Relaxed structures from a DFT study of the Ir2Si-terminated MnP-type IrSi(101) / 7.3 Cl atoms per nm² / Ir2Si-terminated MnP-type IrSi(101) junction

They can include metastable forms and reference structures, such as a clean host or a free molecule. Learned potentials proposed many of the starting structures, and made any amorphous part.

One of the parted halves (Cl3Ir36Si36), relaxed in r2SCAN with the first 36 atoms held:
75
Lattice="8.978 0 0 -3.537 9.0969 0 0 0 40" pbc="T T F"
Si 6.573 2.556 27.623
Si 5.394 5.589 27.623
Si 4.215 8.621 27.623
Si 3.227 1.255 28.147
Si 2.048 4.288 28.147
Si 0.869 7.32 28.147
Ir 5.456 0.376 28.349
Ir 4.277 3.409 28.349
Ir 3.098 6.441 28.349
Ir 0.958 0.373 28.361
Ir -0.221 3.405 28.361
Ir -1.4 6.437 28.361
Ir 2.175 2.592 30.054
Ir 6.655 2.588 30.066
Ir 0.996 5.624 30.054
Ir 5.476 5.62 30.066
Ir -0.183 8.656 30.054
Ir 4.297 8.652 30.066
Si -0.095 1.709 30.268
Si -1.274 4.741 30.268
Si -2.453 7.774 30.268
Si 5.537 0.408 30.793
Si 4.358 3.44 30.793
Si 3.179 6.473 30.793
Si 3.153 1.226 31.775
Si 1.974 4.259 31.775
Si 0.795 7.291 31.775
Si 7.606 2.958 32.3
Si 6.427 5.99 32.3
Si 5.248 9.022 32.3
Ir 0.856 2.079 32.502
Ir 5.336 2.075 32.513
Ir -0.323 5.111 32.502
Ir 4.157 5.107 32.513
Ir -1.502 8.143 32.502
Ir 2.978 8.14 32.513
Cl 5.83 1.782 19.483
Cl -0.634 8.541 19.544
Cl 0.773 3.785 19.866
Ir 5.747 2.038 21.76
Ir 1.22 2.352 21.809
Ir 0.048 5.085 21.81
Ir -1.031 8.374 21.755
Ir 4.544 5.499 21.917
Si 5.71 7.543 21.92
Ir 3.434 8.284 21.917
Si 8.056 1.315 21.979
Si 6.646 4.338 21.997
Si 3.553 3.172 22.348
Si 2.201 6.072 22.33
Si 4.667 0.054 22.675
Si 2.246 0.939 23.402
Si -0.2 6.865 23.37
Si 1.03 3.881 23.516
Si 6.689 2.561 23.979
Si 5.505 5.702 24.026
Si 4.276 8.614 24.049
Ir -0.057 1.637 24.234
Ir 4.367 1.874 24.225
Ir -1.321 4.73 24.211
Ir 3.183 4.76 24.248
Ir 2.042 7.565 24.224
Ir -2.41 7.89 24.21
Ir 6.748 0.865 25.887
Ir 2.285 0.962 25.909
Ir 1.078 3.905 25.929
Ir 5.615 3.933 25.93
Ir -0.08 6.883 25.895
Ir 4.438 6.965 25.913
Si 3.344 3.08 26.125
Si 2.16 6.05 26.146
Si 0.933 9.081 26.061
Si -2.34 7.82 26.64
Si -0.026 1.729 26.659
Si -1.21 4.768 26.654

One of the parted halves (Cl4Ir36Si36), relaxed in r2SCAN with the first 36 atoms held:
76
Lattice="8.978 0 0 -3.537 9.0969 0 0 0 40" pbc="T T F"
Ir 0.856 2.078 6.511
Ir 5.336 2.075 6.5
Ir -0.323 5.111 6.511
Ir 4.157 5.107 6.5
Ir -1.502 8.143 6.511
Ir 2.978 8.139 6.5
Si 7.606 2.957 6.714
Si 6.427 5.989 6.714
Si 5.248 9.022 6.714
Si 3.153 1.226 7.238
Si 1.974 4.258 7.238
Si 0.795 7.29 7.238
Si 5.537 0.408 8.221
Si 4.358 3.44 8.221
Si 3.179 6.472 8.221
Si -0.095 1.709 8.745
Si -1.274 4.741 8.745
Si -2.452 7.773 8.745
Ir 6.655 2.587 8.947
Ir 5.476 5.62 8.947
Ir 4.297 8.652 8.947
Ir 2.175 2.591 8.959
Ir 0.996 5.623 8.959
Ir -0.183 8.656 8.959
Ir 0.958 0.372 10.652
Ir 5.456 0.376 10.664
Ir -0.221 3.405 10.652
Ir 4.277 3.408 10.664
Ir -1.4 6.437 10.652
Ir 3.098 6.441 10.664
Si 3.227 1.255 10.866
Si 2.048 4.287 10.866
Si 0.869 7.319 10.866
Si 6.574 2.556 11.39
Si 5.395 5.588 11.39
Si 4.216 8.62 11.39
Si -0.013 1.746 12.372
Si -1.194 4.764 12.354
Si -2.386 7.797 12.367
Si 4.503 0.037 12.89
Si 3.311 2.997 12.872
Si 2.158 6.08 12.942
Ir 2.238 0.846 13.116
Ir 6.786 0.926 13.121
Ir 1.108 3.921 13.074
Ir 5.598 3.887 13.094
Ir -0.071 6.979 13.089
Ir 4.408 6.954 13.111
Ir 3.244 4.577 14.746
Ir 4.247 1.656 14.848
Ir -0.07 1.845 14.843
Ir -1.243 4.693 14.778
Ir -2.463 7.674 14.806
Ir 2.037 7.948 14.786
Si 6.574 2.595 14.983
Si 5.494 5.543 14.979
Si 4.371 8.729 15.031
Si 1.056 3.968 15.517
Si -0.079 6.945 15.464
Si 2.054 0.799 15.639
Si 2.409 6.175 16.424
Si 4.573 0.036 16.644
Si 3.334 3.033 16.65
Si 7.919 1.521 17.013
Si 5.494 7.279 17.012
Ir 5.683 2.299 17.121
Si 6.876 4.385 17.117
Ir 4.616 5.054 17.085
Ir 0.083 5.36 17.155
Ir 3.376 8.485 17.234
Ir -1.103 8.045 17.266
Ir 1.043 2.615 17.466
Cl 1.651 0.621 18.808
Cl -0.295 6.737 19.132
Cl 3.484 8.544 19.536
Cl 1.044 3.551 19.554

One of the parted halves (Cl2Ir36Si36), relaxed in r2SCAN with the first 36 atoms held:
74
Lattice="8.978 0 0 -3.537 9.0969 0 0 0 40" pbc="T T F"
Si 6.573 2.556 27.623
Si 5.394 5.589 27.623
Si 4.215 8.621 27.623
Si 3.227 1.255 28.147
Si 2.048 4.288 28.147
Si 0.869 7.32 28.147
Ir 5.456 0.376 28.349
Ir 4.277 3.409 28.349
Ir 3.098 6.441 28.349
Ir 0.958 0.373 28.361
Ir -0.221 3.405 28.361
Ir -1.4 6.437 28.361
Ir 2.175 2.592 30.054
Ir 6.655 2.588 30.066
Ir 0.996 5.624 30.054
Ir 5.476 5.62 30.066
Ir -0.183 8.656 30.054
Ir 4.297 8.652 30.066
Si -0.095 1.709 30.268
Si -1.274 4.741 30.268
Si -2.453 7.774 30.268
Si 5.537 0.408 30.793
Si 4.358 3.44 30.793
Si 3.179 6.473 30.793
Si 3.153 1.226 31.775
Si 1.974 4.259 31.775
Si 0.795 7.291 31.775
Si 7.606 2.958 32.3
Si 6.427 5.99 32.3
Si 5.248 9.022 32.3
Ir 0.856 2.079 32.502
Ir 5.336 2.075 32.513
Ir -0.323 5.111 32.502
Ir 4.157 5.107 32.513
Ir -1.502 8.143 32.502
Ir 2.978 8.14 32.513
Cl -0.831 8.505 19.449
Cl 0.863 3.812 19.904
Ir -1.079 8.349 21.699
Ir 1.315 2.357 21.833
Ir 0.06 5.119 21.824
Si 8.134 1.332 21.905
Ir 5.891 2.02 21.93
Ir 4.512 5.501 21.934
Si 5.679 7.523 21.922
Ir 3.413 8.309 21.91
Si 6.637 4.32 21.975
Si 2.181 6.135 22.35
Si 1.105 9.089 22.424
Si 3.605 3.153 22.567
Si 2.287 0.887 23.395
Si -0.218 6.895 23.367
Si 1.035 3.898 23.515
Si 6.758 2.554 24.03
Si 5.48 5.702 24.032
Si 4.275 8.636 24.04
Ir 0.013 1.613 24.224
Ir 4.459 1.583 24.242
Ir -1.343 4.758 24.208
Ir 1.975 7.709 24.232
Ir -2.416 7.878 24.197
Ir 3.137 4.89 24.267
Ir 2.318 0.883 25.918
Ir 6.803 0.873 25.913
Ir 1.063 3.937 25.92
Ir 5.586 3.925 25.905
Ir -0.11 6.927 25.906
Ir 4.432 6.979 25.915
Si 3.327 3.048 26.057
Si 2.135 6.091 26.147
Si 0.977 9.076 26.13
Si -1.21 4.771 26.649
Si -2.367 7.814 26.649
Si 0.006 1.734 26.651
